Relaxed structures from a DFT study of these cases:
- an O vacancy with 2 N in place of 2 O beside it near the interface of amorphous SiO2 on amorphous InGaZnO4 (model 2)
- an O vacancy near the interface of amorphous SiO2 on amorphous InGaZnO4 (model 2)

They can include metastable forms and reference structures, such as a clean host or a free molecule. Learned potentials proposed many of the starting structures, and made any amorphous part.

A periodic cell (Ga20In20N2O147Si35Zn20, charge +1, net moment 1 μB), relaxed in r2SCAN:
244
Lattice="11 0 0 0 11 0 0 0 26.7144" pbc="T T T"
O 4.574 3.096 0.007
Zn 8.754 1.287 0.144
O 1.279 6.875 0.149
In 10.63 9.109 0.218
O 6.742 1.334 0.267
Zn 10.783 3.314 0.632
O 7.081 3.833 0.623
O 6.636 6.816 0.7
O 6.503 9.432 0.673
Ga 2.556 10.287 0.745
O 9.364 10.629 0.928
Zn 2.956 7.495 1.11
Zn 5.632 0.101 1.237
O 3.759 0.424 1.423
Zn 2.749 2.076 1.633
Zn 0.139 5.976 1.593
O 3.912 5.981 1.606
O 1.245 9.271 1.589
O 9.4 2.389 1.698
O 9.158 5.451 1.865
O 9.629 8.087 1.901
O 0.988 4.201 1.956
In 8.029 9.574 2.23
Zn 10.219 0.685 2.421
O 1.083 1.268 2.529
In 5.61 6.627 2.553
In 8.118 3.619 2.826
O 3.517 8.709 2.855
Ga 8.761 6.851 3.038
O 3.42 3.1 3.066
In 2.853 5.086 3.134
O 1.227 6.732 3.245
Ga 1.661 8.545 3.229
O 6.226 10.56 3.165
O 7.184 7.888 3.29
O 6.781 5.149 3.47
O 6.76 2.229 3.641
In 0.556 3.025 3.733
O 8.938 10.841 3.688
Ga 4.57 9.952 3.758
Zn 4.89 2.363 4.038
Zn 1.909 0.522 4.203
O 9.712 3.723 4.274
O 4.362 6.213 4.407
O 3.839 0.515 4.465
Ga 7.395 0.755 4.534
O 1.205 9.672 4.562
O 9.417 6.746 4.74
O 1.803 4.461 4.981
Ga 6.008 5.141 5.174
In 0.367 6.116 5.205
Zn 6.793 8.5 5.176
O 0.689 1.577 5.266
O 4.847 8.949 5.329
O 4.841 3.729 5.619
Zn 9.795 10.606 5.573
Ga 3.755 7.461 5.722
O 8.746 1.238 5.838
O 6.733 6.719 6.034
O 8.327 9.271 6.028
O 6.324 0.492 6.089
O 7.588 4.391 6.146
Ga 3.087 3.737 6.197
In 9.435 3.125 6.323
Ga 8.546 6.093 6.323
N 1.591 7.418 6.423
Ga 1.351 9.325 6.399
In 4.374 0.295 6.61
O 10.184 5.155 6.706
O 2.922 1.96 6.787
O 0.17 10.596 7.017
Ga 1.042 1.383 7.163
O 4.319 6.625 7.223
O 2.895 9.915 7.205
Zn 7.71 0.736 7.483
O 0.036 2.837 7.709
Zn 6.681 3.742 7.702
N 1.343 6.847 7.83
Ga 8.091 8.846 7.778
O 2.649 4.392 7.912
Zn 0.637 4.693 7.955
Zn 6.065 6.773 7.998
O 8.739 7.08 7.968
O 8.15 2.54 8.169
Ga 3.062 6.245 8.468
O 6.429 8.55 8.612
O 4.59 0.477 8.728
O 8.414 10.39 8.703
Zn 3.361 2.603 8.759
O 5.346 3.159 8.879
O 1.773 1.245 9.072
O 6.89 5.368 9.079
In 2.907 10.277 9.261
Ga 0.814 7.904 9.388
Ga 8.688 6.145 9.659
O 2.735 8.018 9.783
Ga 8.668 2.776 9.9
O 4.13 5.87 9.932
Zn 9.878 10.573 9.914
O 0.674 9.717 9.999
Ga 5.439 4.562 10.111
O 10.375 7.166 10.203
O 9.94 1.506 10.259
O 9.278 4.482 10.321
Ga 0.696 2.015 10.39
In 5.226 1.35 10.515
In 6.879 8.933 10.582
O 3.818 2.939 10.745
O 1.024 3.818 10.784
O 7.303 2.192 11.082
O 7.91 7.089 11.104
O 3.468 10.773 11.225
Ga 3.668 7.214 11.265
O 8.764 9.752 11.459
O 6.086 10.659 11.468
Ga 2.658 3.995 11.651
O 5.807 4.731 11.904
Zn 10.54 4.72 11.852
O 5.345 7.952 11.855
In 1.544 10.192 11.935
O 0.943 1.191 12.045
In 9.663 7.944 12.204
O 2.895 5.773 12.269
In 7.763 0.484 12.376
O 2.752 8.366 12.503
Zn 6.907 3.386 12.744
O 10.787 6.331 12.833
In 6.737 6.391 12.772
In 4.381 9.746 12.885
Zn 1.443 7.077 13.285
O 2.623 3.436 13.395
O 0.283 9.112 13.378
O 6.229 1.781 13.489
O 10.335 3.509 13.582
O 8.057 4.754 13.57
O 8.149 7.624 13.786
O 9.061 0.753 13.85
In 0.945 2.15 13.854
O 2.375 10.606 13.941
In 3.489 5.097 14.245
O 5.266 6.282 14.382
O 5.552 10.47 14.357
Si 9.184 4.11 14.58
Si 1.102 9.888 14.609
Si 5.606 1.018 14.793
O 0.139 0.081 15.141
O 2.173 6.487 15.123
Si 9.503 0.003 15.182
O 4.144 1.62 15.166
Si 8.15 8.124 15.332
O 8.931 9.517 15.316
O 8.32 3.02 15.419
O 1.614 2.544 15.697
Si 5.287 7.263 15.706
O 4.006 8.255 15.652
O 9.856 5.013 15.767
O 6.595 8.163 15.79
O 1.413 8.889 15.827
O 6.543 1.244 16.104
Si 3.142 2.455 16.095
O 3.871 4.016 16.145
Si 2.516 7.749 16.098
O 9.109 0.77 16.534
Si 7.963 1.894 16.516
O 8.863 7.24 16.46
O 5.097 6.234 16.944
Si 9.388 5.854 17.074
Si 4.641 4.764 17.42
O 3.139 1.936 17.612
O 2.554 7.47 17.672
O 5.91 3.914 17.861
O 8.224 5.117 17.932
O 7.998 2.476 18.015
O 10.556 6.203 18.139
O 0.711 0.76 18.365
Si 7.389 3.868 18.524
O 3.609 4.836 18.634
Si 1.984 1.757 18.719
O 1.355 3.173 19.186
Si 2.572 7.885 19.233
O 9.862 9.734 19.238
Si 10.824 0.035 19.528
O 2.971 9.429 19.468
Si 10.839 6.526 19.706
O 1.129 7.486 19.821
O 2.863 1.079 19.903
O 7.332 3.838 20.133
Si 3.745 5.413 20.149
O 3.647 7.014 20.055
O 9.86 1.099 20.309
O 9.679 7.396 20.446
O 0.053 5.1 20.469
Si 2.531 10.616 20.488
Si 1.196 3.954 20.593
Si 9.286 8.959 20.587
O 0.934 10.524 20.609
O 5.169 5.116 20.768
O 7.693 8.993 20.947
O 2.572 4.713 20.999
Si 6.456 4.395 21.373
O 0.93 2.808 21.705
Si 9.342 0.565 21.757
O 9.797 9.959 21.824
O 7.725 0.478 21.9
O 3.186 10.537 21.934
O 7.307 5.507 22.149
Si 7.228 9.94 22.204
O 5.929 3.208 22.338
O 5.634 9.797 22.267
O 9.957 1.527 22.895
Si 4.403 10.56 22.959
Si 0.401 2.239 23.105
O 4.915 1.015 23.418
O 9.488 4.848 23.421
O 8.84 7.313 23.391
Si 8.183 5.825 23.453
Si 5.303 2.558 23.66
O 7.811 9.626 23.704
O 1.288 1.161 23.951
O 3.899 3.248 24.175
O 0.47 3.464 24.155
O 3.856 9.762 24.251
O 0.711 6.016 24.417
Si 8.832 8.573 24.402
Si 10.65 4.79 24.513
O 7.357 5.584 24.793
O 3.004 7.247 24.828
O 6.372 2.754 24.871
O 10.26 9.07 24.93
Si 3.984 8.485 25.192
O 5.525 8.02 25.278
Si 1.904 6.244 25.471
Si 1.053 1.217 25.565
Si 3.34 3.402 25.678
O 8.129 8.081 25.822
O 2.629 4.832 25.853
O 10.627 1.772 26.089
O 10.105 4.735 26.061
O 2.239 2.26 26.202
O 1.334 10.762 26.195
Si 6.19 2.792 26.491
Si 6.63 8.127 26.451
In 8.141 5.476 26.655
O 3.576 8.935 26.701

A periodic cell (Ga20In20N2O147Si35Zn20, charge +4), relaxed in r2SCAN:
244
Lattice="11 0 0 0 11 0 0 0 26.7144" pbc="T T T"
O 4.649 3.067 0.076
O 1.179 6.854 0.096
O 3.711 8.9 0.091
Zn 8.874 1.262 0.155
In 10.76 9.013 0.233
O 6.867 1.342 0.306
Zn 10.877 3.344 0.619
O 7.168 3.844 0.621
O 6.672 6.783 0.631
O 6.645 9.423 0.647
Ga 2.68 10.275 0.778
O 9.53 10.589 0.921
Zn 2.749 7.501 1.079
Zn 5.755 0.09 1.215
Zn 0.14 5.974 1.628
O 3.877 0.275 1.669
Zn 2.931 2.032 1.671
O 3.856 6.162 1.681
O 1.525 9.088 1.685
O 9.534 2.4 1.76
O 9.201 5.472 1.829
O 1.063 4.234 1.978
O 9.784 8.07 1.993
In 8.153 9.567 2.188
Zn 10.333 0.673 2.398
In 5.716 6.571 2.433
O 1.21 1.218 2.558
In 8.223 3.662 2.777
O 3.511 3.143 3.07
Ga 8.775 6.81 3.065
O 6.295 10.639 3.144
In 2.892 5.118 3.165
O 7.238 7.928 3.228
O 6.975 5.245 3.442
O 1.193 6.714 3.369
Ga 1.53 8.53 3.448
O 6.805 2.357 3.623
O 8.962 10.891 3.625
In 0.689 2.999 3.707
O 3.375 8.708 3.872
Ga 4.679 10.145 3.867
Zn 4.94 2.476 4.187
Zn 1.955 0.496 4.26
O 9.954 3.95 4.3
O 4.611 6.263 4.308
Ga 7.443 0.853 4.463
O 3.851 0.618 4.607
O 0.875 9.768 4.641
O 9.353 6.784 4.807
O 1.891 4.486 4.989
Ga 6.106 5.21 5.123
Zn 7.127 8.527 5.108
In 0.211 5.838 5.175
O 0.761 1.605 5.292
Ga 4.252 7.738 5.384
O 5.3 9.258 5.447
Zn 9.877 10.686 5.475
O 8.823 1.311 5.737
O 4.834 3.899 5.655
O 6.327 0.842 6.038
O 7.607 4.449 6.066
O 6.707 6.808 6.086
O 8.445 9.42 6.097
In 9.425 3.187 6.298
Ga 3.107 3.937 6.375
Ga 8.519 6.154 6.439
Ga 1.246 9.46 6.467
In 4.489 0.23 6.672
N 0.824 7.544 6.66
O 2.953 2.152 6.906
O 10.102 5.146 6.854
O 4.082 7.009 7.037
Ga 1.129 1.567 7.174
O 2.874 9.873 7.182
O 0.16 10.781 7.172
Zn 7.735 0.799 7.399
Zn 6.586 3.733 7.551
O 10.937 2.802 7.769
N 0.605 7.15 7.805
Ga 8.101 8.97 7.848
O 2.306 4.825 7.85
Zn 5.937 6.925 8.001
O 8.833 7.248 7.983
O 8.081 2.613 8.087
Zn 0.307 4.622 8.399
Ga 3.166 6.317 8.454
O 5.022 3.733 8.572
O 4.575 0.538 8.743
O 6.464 8.636 8.676
O 8.508 10.557 8.651
Zn 3.687 2.347 8.802
O 7.06 5.428 8.888
Zn 10.343 10.824 9.037
O 1.742 1.222 9.084
In 2.904 10.389 9.257
Ga 8.693 6.226 9.618
Ga 0.633 7.951 9.558
Ga 8.793 2.88 9.739
O 4.551 6.265 9.717
O 2.454 7.551 9.683
O 9.612 4.553 9.937
O 0.829 9.765 9.939
Ga 5.649 4.753 9.967
O 9.977 1.45 10.171
Ga 0.743 1.981 10.446
O 10.307 7.099 10.353
O 3.777 2.684 10.735
O 1.081 3.787 10.708
In 6.823 8.887 10.724
O 7.651 2.407 11.098
O 7.788 6.964 11.109
Ga 3.672 7.136 11.225
O 6.46 10.827 11.241
O 8.848 9.512 11.301
O 3.486 10.521 11.302
In 4.942 1.116 11.37
Ga 2.726 3.869 11.614
In 8.413 0.502 11.663
O 5.817 4.66 11.754
Zn 10.604 4.709 11.761
O 5.245 7.964 11.993
In 1.477 10.142 11.967
O 0.912 1.147 12.089
O 3.038 5.628 12.134
In 9.54 7.841 12.299
O 2.576 8.206 12.38
Zn 6.949 3.287 12.673
In 6.645 6.263 12.789
O 10.697 6.22 12.88
O 5.573 2.041 13.217
Zn 1.311 7.016 13.292
O 0.192 9.021 13.343
In 4.105 9.355 13.338
O 2.495 3.392 13.358
O 10.287 3.519 13.466
O 7.95 4.667 13.593
O 8.747 0.651 13.662
O 8.049 7.436 13.809
In 0.816 2.152 13.91
O 2.255 10.43 13.99
O 5.399 10.622 14.145
In 3.375 5.016 14.246
O 5.146 6.207 14.353
Si 9.183 4.127 14.534
Si 5.328 1.16 14.592
Si 0.895 9.819 14.623
O 10.924 0.078 14.976
Si 9.254 10.917 14.975
O 3.853 1.552 15.15
O 2.075 6.457 15.087
O 8.933 9.35 15.134
Si 8.036 8.038 15.318
O 8.54 2.944 15.415
O 3.873 8.241 15.456
Si 5.177 7.225 15.647
O 1.451 2.62 15.743
O 9.819 5.115 15.668
O 6.443 8.191 15.663
O 6.362 1.569 15.757
O 1.227 8.827 15.84
Si 2.978 2.455 16.14
O 3.763 3.994 16.149
Si 2.389 7.728 16.069
O 8.734 0.546 16.351
Si 7.828 1.869 16.369
O 8.619 7.179 16.532
O 4.937 6.26 16.905
Si 9.33 5.824 17.058
Si 4.563 4.76 17.408
O 3.04 1.911 17.634
O 2.58 7.51 17.626
O 5.882 3.969 17.765
O 7.811 2.337 17.906
O 8.279 4.941 17.905
O 10.501 6.221 18.101
O 0.665 0.726 18.43
Si 7.332 3.765 18.465
O 3.582 4.8 18.659
Si 1.935 1.722 18.79
O 1.323 3.141 19.244
Si 2.563 7.874 19.218
O 9.836 9.711 19.303
O 2.958 9.413 19.472
Si 10.807 10.995 19.61
Si 10.811 6.505 19.679
O 1.11 7.459 19.755
O 2.847 1.05 19.949
O 3.635 6.993 20.028
O 7.239 3.722 20.07
Si 3.734 5.395 20.171
O 9.86 1.058 20.414
O 0.037 5.088 20.454
O 9.665 7.359 20.456
Si 2.535 10.577 20.525
Si 1.179 3.947 20.634
Si 9.271 8.915 20.64
O 0.939 10.483 20.673
O 5.161 5.109 20.799
O 2.557 4.71 21.03
O 7.686 8.955 21.036
Si 6.455 4.344 21.34
O 0.929 2.811 21.773
Si 9.369 0.5 21.86
O 9.81 9.888 21.893
O 7.755 0.43 22.047
O 3.224 10.472 21.959
O 7.405 5.42 22.066
Si 7.253 9.887 22.313
O 5.936 3.193 22.36
O 5.664 9.752 22.435
O 10.034 1.428 23.005
Si 4.401 10.539 23.025
Si 0.463 2.174 23.161
O 9.556 4.758 23.404
Si 8.253 5.746 23.384
O 8.943 7.227 23.385
O 4.88 1.012 23.469
Si 5.323 2.544 23.68
O 7.88 9.532 23.795
O 1.378 1.108 24.026
O 3.945 3.267 24.242
O 0.532 3.379 24.246
O 3.825 9.771 24.345
O 0.803 5.937 24.362
Si 8.945 8.478 24.403
Si 10.717 4.731 24.492
O 7.394 5.518 24.714
O 6.405 2.717 24.893
O 3.062 7.224 24.947
O 10.371 8.97 24.958
Si 4.046 8.479 25.248
O 5.602 8.056 25.256
Si 1.93 6.191 25.469
Si 1.14 1.177 25.629
Si 3.402 3.386 25.744
O 8.244 7.959 25.84
O 2.645 4.798 25.958
O 10.171 4.726 26.051
O 10.726 1.74 26.175
O 2.349 2.189 26.296
O 1.393 10.718 26.315
Si 6.725 8.118 26.407
Si 6.274 2.784 26.505
In 8.209 5.474 26.556

A periodic cell (Ga20In20N2O147Si35Zn20, charge +2), relaxed in r2SCAN:
244
Lattice="11 0 0 0 11 0 0 0 26.7144" pbc="T T T"
O 3.623 8.952 0.024
O 4.592 3.09 0.056
Zn 8.786 1.259 0.156
O 1.307 6.915 0.205
In 10.696 9.088 0.214
O 6.769 1.322 0.299
O 7.107 3.821 0.644
Zn 10.797 3.327 0.652
O 6.638 6.797 0.686
O 6.56 9.414 0.711
Ga 2.591 10.303 0.762
O 9.41 10.594 0.934
Zn 3.005 7.529 1.163
Zn 5.676 0.076 1.272
O 3.802 0.414 1.478
Zn 2.787 2.074 1.625
Zn 0.155 6.013 1.635
O 3.936 5.99 1.624
O 1.271 9.309 1.621
O 9.432 2.369 1.712
O 9.168 5.431 1.891
O 9.733 8.047 1.946
O 0.997 4.235 1.987
In 8.095 9.528 2.241
Zn 10.264 0.668 2.416
In 5.673 6.571 2.542
O 1.115 1.284 2.561
In 8.141 3.587 2.831
O 3.515 8.722 2.915
O 3.416 3.095 3.075
In 2.877 5.094 3.147
Ga 8.854 6.82 3.088
O 6.267 10.502 3.218
O 1.266 6.75 3.316
O 7.261 7.828 3.29
Ga 1.655 8.567 3.259
O 6.789 5.089 3.478
O 6.779 2.185 3.64
In 0.592 3.039 3.741
O 8.981 10.82 3.68
Ga 4.59 9.947 3.814
Zn 4.908 2.361 4.021
Zn 1.958 0.569 4.229
O 9.738 3.685 4.287
O 4.412 6.215 4.388
O 3.877 0.513 4.519
Ga 7.416 0.709 4.531
O 1.224 9.726 4.581
O 9.53 6.683 4.788
O 1.851 4.46 4.996
Ga 6.03 5.128 5.18
Zn 6.82 8.457 5.154
O 0.712 1.606 5.31
In 0.481 6.107 5.35
O 4.891 8.914 5.359
O 4.84 3.722 5.565
Zn 9.842 10.58 5.566
Ga 3.818 7.427 5.729
O 8.769 1.195 5.833
O 6.797 6.685 6.029
O 8.363 9.245 5.969
O 6.348 0.469 6.116
O 7.673 4.369 6.103
Ga 3.124 3.735 6.243
In 9.476 3.076 6.313
Ga 8.618 6.042 6.334
N 1.774 7.489 6.385
Ga 1.475 9.374 6.406
In 4.429 0.364 6.699
O 2.942 1.952 6.797
O 10.289 5.087 6.805
O 0.212 10.557 7.044
Ga 1.078 1.349 7.19
O 4.382 6.467 7.166
O 2.966 10 7.28
Zn 7.727 0.734 7.484
Zn 6.713 3.787 7.647
Ga 8.126 8.82 7.714
O 10.93 2.652 7.839
N 1.501 6.985 7.811
O 2.505 4.359 7.903
O 8.823 7.082 7.929
Zn 6.098 6.734 7.99
O 8.109 2.535 8.155
Zn 0.55 4.473 8.223
Ga 3.091 6.108 8.396
O 5.141 3.534 8.539
O 6.479 8.527 8.572
O 8.49 10.371 8.618
Zn 3.495 2.484 8.782
O 4.62 0.657 8.905
O 1.793 1.223 9.079
O 6.985 5.37 9.069
Ga 0.953 7.956 9.392
In 2.995 10.329 9.361
Ga 8.771 6.141 9.613
Zn 10.067 10.48 9.643
Ga 8.658 2.818 9.855
O 4.112 5.917 9.914
O 2.825 8.187 9.888
Ga 5.418 4.57 10.039
O 0.804 9.765 10.028
O 10.5 7.154 10.139
O 9.413 4.467 10.222
O 9.833 1.428 10.334
Ga 0.645 1.989 10.329
In 6.969 8.856 10.544
O 1.058 3.821 10.598
O 3.945 3.048 10.692
In 5.14 1.294 10.999
O 7.332 2.221 11.067
O 7.984 7.03 11.08
O 8.975 9.619 11.225
Ga 3.678 7.248 11.274
O 3.589 10.807 11.387
Ga 2.675 4.056 11.544
O 6.329 10.58 11.511
O 5.894 4.699 11.805
Zn 10.625 4.659 11.846
O 5.41 7.894 11.819
In 8.263 0.475 11.878
O 0.937 1.206 11.956
In 1.632 10.227 12.044
O 2.862 5.827 12.223
In 9.726 7.869 12.158
O 2.839 8.462 12.621
Zn 6.857 3.283 12.763
In 6.761 6.275 12.756
O 10.868 6.29 12.785
In 4.651 9.623 12.877
O 5.555 1.921 13.103
O 2.554 3.48 13.271
Zn 1.442 7.179 13.306
O 0.24 9.12 13.363
O 10.373 3.421 13.483
O 7.993 4.513 13.711
O 8.195 7.412 13.737
O 8.459 0.383 13.845
In 1.057 2.062 13.854
O 1.939 10.961 14.064
In 3.342 5.111 14.244
O 5.154 6.263 14.299
O 5.329 10.644 14.434
Si 5.284 1.235 14.572
Si 9.278 3.958 14.591
Si 0.794 10.002 14.679
O 3.836 1.729 15.105
O 2.084 6.565 15.121
O 10.694 0.075 15.197
Si 9.087 10.76 15.167
Si 8.075 7.896 15.288
O 9.038 9.163 15.341
O 8.765 2.731 15.515
O 6.497 8.203 15.52
O 3.928 8.323 15.526
Si 5.184 7.299 15.585
O 6.321 1.845 15.662
O 1.478 2.82 15.687
O 9.905 4.989 15.702
O 1.328 8.997 15.814
Si 2.982 2.605 16.13
Si 2.448 7.86 16.056
O 3.804 4.112 16.162
Si 7.757 1.829 16.397
O 8.365 0.344 16.471
O 8.454 6.908 16.485
O 5.016 6.354 16.883
Si 9.374 5.713 17.062
Si 4.626 4.878 17.398
O 3.025 2.003 17.605
O 2.556 7.587 17.626
O 5.954 4.107 17.776
O 7.699 2.286 17.94
O 8.469 4.783 18.019
O 10.505 6.317 18.06
O 0.642 0.83 18.401
Si 7.348 3.743 18.511
O 3.639 4.891 18.651
Si 1.919 1.818 18.756
O 1.314 3.239 19.217
Si 2.557 7.956 19.2
O 9.825 9.802 19.267
O 2.947 9.498 19.459
Si 10.787 0.091 19.576
Si 10.805 6.599 19.641
O 1.103 7.548 19.753
O 2.827 1.14 19.916
O 3.63 7.082 20.026
O 7.199 3.721 20.112
Si 3.743 5.484 20.163
O 9.832 1.151 20.374
O 0.023 5.182 20.42
O 9.655 7.451 20.417
Si 2.515 10.668 20.496
Si 1.165 4.044 20.608
Si 9.261 9.006 20.605
O 0.918 10.58 20.637
O 5.154 5.188 20.826
O 2.547 4.8 20.998
O 7.676 9.037 20.994
Si 6.419 4.373 21.37
O 0.896 2.918 21.747
Si 9.338 0.597 21.823
O 9.791 9.988 21.856
O 3.196 10.569 21.931
O 7.725 0.509 22.002
O 7.373 5.423 22.119
O 5.639 9.818 22.35
Si 7.23 9.963 22.272
O 5.873 3.217 22.364
O 9.982 1.552 22.955
Si 4.382 10.577 22.99
Si 0.42 2.285 23.138
O 9.541 4.851 23.447
Si 8.207 5.791 23.439
O 8.832 7.296 23.385
O 4.867 1.031 23.479
Si 5.281 2.57 23.695
O 7.836 9.617 23.759
O 1.323 1.196 23.967
O 3.896 3.285 24.228
O 0.51 3.478 24.231
O 3.812 9.76 24.267
Si 8.857 8.54 24.413
O 0.744 6.038 24.476
Si 10.686 4.81 24.554
O 7.377 5.552 24.78
O 6.367 2.745 24.898
O 3.05 7.236 24.895
O 10.296 9.017 24.941
Si 4.006 8.501 25.217
O 5.559 8.071 25.284
Si 1.932 6.256 25.534
Si 1.079 1.225 25.579
Si 3.353 3.418 25.733
O 8.167 8.04 25.845
O 2.631 4.838 25.944
O 10.653 1.765 26.123
O 10.128 4.757 26.101
O 1.372 10.766 26.204
O 2.26 2.261 26.253
Si 6.207 2.778 26.517
Si 6.663 8.125 26.457
In 8.154 5.466 26.649

A periodic cell (Ga20In20N2O147Si35Zn20, charge +2), relaxed in r2SCAN:
244
Lattice="11 0 0 0 11 0 0 0 26.7144" pbc="T T T"
O 4.656 3.074 0.043
O 3.701 8.918 0.026
Zn 8.883 1.215 0.127
O 1.253 6.893 0.125
In 10.801 9 0.241
O 6.863 1.314 0.265
Zn 10.838 3.348 0.623
O 7.166 3.812 0.602
O 6.633 6.778 0.641
O 6.663 9.418 0.653
Ga 2.685 10.276 0.776
O 9.547 10.561 0.932
Zn 2.9 7.516 1.102
Zn 5.763 0.068 1.218
O 3.892 0.385 1.494
O 3.878 6.024 1.612
Zn 2.847 2.033 1.656
O 9.504 2.333 1.688
Zn 0.142 6.056 1.662
O 1.459 9.161 1.652
O 9.203 5.389 1.804
O 9.763 7.957 1.91
O 0.997 4.257 1.99
In 8.2 9.54 2.203
Zn 10.342 0.66 2.428
In 5.633 6.638 2.471
O 1.195 1.246 2.589
In 8.192 3.572 2.74
O 3.484 3.118 3.046
Ga 8.737 6.713 3.024
O 3.73 8.686 2.99
In 2.859 5.088 3.138
O 7.255 7.893 3.19
O 6.381 10.603 3.158
O 1.315 6.755 3.348
O 6.958 5.212 3.371
Ga 1.886 8.529 3.363
O 6.814 2.284 3.672
In 0.601 3.028 3.734
O 9.046 10.828 3.696
Ga 4.725 10.027 3.786
Zn 4.916 2.327 4.053
Zn 1.982 0.52 4.307
O 9.739 3.692 4.251
O 4.543 6.157 4.316
O 3.924 0.531 4.519
Ga 7.473 0.784 4.522
O 9.395 6.711 4.736
O 1.378 9.639 4.687
O 1.837 4.462 4.973
Ga 6.139 5.022 5.04
Zn 7.155 8.559 5.025
O 0.699 1.59 5.293
In 0.395 6.159 5.29
O 5.222 9.104 5.344
O 4.87 3.731 5.551
Zn 9.939 10.669 5.607
Ga 4.736 7.397 5.668
O 8.806 1.245 5.836
O 6.633 6.764 5.921
O 6.363 0.613 6.108
O 7.627 4.441 6.103
O 8.501 9.304 6.063
Ga 3.131 3.75 6.201
In 9.496 3.132 6.313
Ga 8.564 6.103 6.344
Ga 1.447 9.262 6.544
In 4.455 0.332 6.721
O 10.18 5.121 6.727
N 1.236 7.422 6.721
O 2.955 1.959 6.775
O 0.276 10.634 7.079
Ga 1.09 1.409 7.196
O 4.307 6.744 7.254
O 3.005 9.938 7.289
Zn 7.745 0.795 7.484
Zn 6.699 3.832 7.665
O 0.028 2.812 7.802
Ga 8.094 8.854 7.774
O 2.615 4.413 7.853
O 8.703 7.083 7.959
O 8.152 2.61 8.136
Zn 0.577 4.709 8.112
N 1.211 6.776 8.082
Zn 5.93 6.764 8.303
Ga 3.007 6.215 8.391
O 5.211 3.417 8.637
O 6.438 8.578 8.619
O 8.435 10.424 8.661
Zn 3.462 2.527 8.753
O 4.575 0.648 8.912
O 1.776 1.262 9.096
O 6.94 5.359 9.124
In 2.93 10.333 9.35
Ga 0.82 7.907 9.564
Ga 8.683 6.171 9.688
Zn 10.017 10.521 9.688
O 4.199 6.015 9.838
Ga 8.626 2.868 9.868
O 2.739 8.162 9.869
Ga 5.346 4.532 10.095
O 0.743 9.762 10.053
O 9.81 1.477 10.318
Ga 0.615 2.051 10.324
O 9.327 4.513 10.312
O 10.286 7.251 10.266
In 6.921 8.916 10.597
O 3.879 3.094 10.701
O 1.001 3.864 10.659
In 5.081 1.319 10.966
O 7.292 2.259 11.066
O 7.858 7.067 11.143
Ga 3.645 7.272 11.257
O 8.909 9.671 11.279
O 3.52 10.829 11.376
O 6.26 10.63 11.538
Ga 2.604 4.064 11.584
O 5.339 7.942 11.845
In 8.193 0.528 11.906
O 5.799 4.717 11.865
Zn 10.565 4.692 11.89
O 0.895 1.256 11.962
In 1.562 10.275 12.052
O 2.847 5.846 12.193
In 9.619 7.908 12.26
O 2.763 8.489 12.6
Zn 6.803 3.304 12.778
In 6.679 6.299 12.795
O 10.814 6.327 12.827
In 4.564 9.663 12.882
O 5.509 1.928 13.09
O 2.494 3.528 13.318
Zn 1.392 7.219 13.3
O 0.174 9.159 13.382
O 10.311 3.434 13.505
O 7.931 4.527 13.739
O 8.113 7.417 13.808
O 8.402 0.381 13.868
In 0.995 2.092 13.872
O 1.883 10.988 14.076
In 3.31 5.16 14.249
O 5.106 6.32 14.343
O 5.26 10.66 14.444
Si 5.23 1.254 14.563
Si 9.218 3.97 14.611
Si 0.739 10.032 14.696
O 3.785 1.769 15.083
O 2.04 6.603 15.11
O 10.638 0.101 15.222
Si 9.036 10.766 15.19
Si 8.023 7.91 15.359
O 9.001 9.168 15.373
O 8.715 2.738 15.535
Si 5.126 7.349 15.638
O 6.454 8.233 15.619
O 3.87 8.371 15.562
O 6.268 1.857 15.655
O 1.421 2.817 15.718
O 9.857 5.005 15.711
O 1.27 9.024 15.831
Si 2.937 2.624 16.129
Si 2.387 7.885 16.066
O 3.744 4.141 16.173
Si 7.698 1.831 16.401
O 8.299 0.345 16.487
O 8.426 6.922 16.549
O 4.92 6.394 16.922
Si 9.357 5.714 17.088
Si 4.596 4.889 17.398
O 3.016 1.996 17.593
O 2.471 7.572 17.63
O 5.971 4.161 17.679
O 7.636 2.283 17.944
O 8.479 4.766 18.05
O 10.508 6.299 18.075
O 0.646 0.809 18.419
Si 7.313 3.754 18.486
O 3.675 4.832 18.699
Si 1.927 1.8 18.757
O 1.324 3.219 19.223
Si 2.521 7.936 19.203
O 9.853 9.768 19.288
O 2.918 9.479 19.449
Si 10.798 0.07 19.599
Si 10.796 6.56 19.662
O 1.088 7.516 19.799
O 2.851 1.119 19.904
O 3.616 7.067 20.002
O 7.108 3.726 20.076
Si 3.736 5.476 20.191
O 9.827 1.115 20.398
O 0.011 5.138 20.434
O 9.639 7.41 20.427
Si 2.529 10.654 20.495
Si 1.166 4.012 20.62
Si 9.274 8.971 20.619
O 0.934 10.59 20.672
O 5.129 5.231 20.912
O 2.532 4.793 21.017
O 7.69 9.017 21.012
Si 6.405 4.383 21.369
O 0.927 2.86 21.745
Si 9.366 0.551 21.854
O 9.815 9.941 21.873
O 3.24 10.539 21.913
O 7.756 0.472 22.061
O 7.423 5.406 22.07
Si 7.261 9.923 22.31
O 5.884 3.21 22.355
O 5.671 9.78 22.401
O 10.04 1.486 22.984
Si 4.403 10.554 22.997
Si 0.476 2.223 23.145
O 9.587 4.792 23.388
Si 8.264 5.75 23.391
O 8.918 7.246 23.373
O 4.88 1.014 23.473
Si 5.302 2.552 23.683
O 7.886 9.552 23.784
O 1.388 1.144 23.988
O 3.924 3.27 24.231
O 0.563 3.429 24.22
O 3.811 9.743 24.271
O 0.799 5.983 24.396
Si 8.928 8.481 24.415
Si 10.729 4.763 24.5
O 7.411 5.501 24.716
O 6.405 2.717 24.869
O 3.088 7.21 24.901
O 10.351 8.97 24.967
O 5.611 8.076 25.239
Si 4.049 8.478 25.207
Si 1.949 6.217 25.489
Si 1.143 1.188 25.601
Si 3.397 3.397 25.742
O 8.218 7.943 25.828
O 2.65 4.811 25.945
O 10.159 4.73 26.039
O 10.718 1.746 26.118
O 2.323 2.224 26.272
O 1.421 10.734 26.264
Si 6.71 8.11 26.42
Si 6.27 2.761 26.486
In 8.189 5.47 26.582
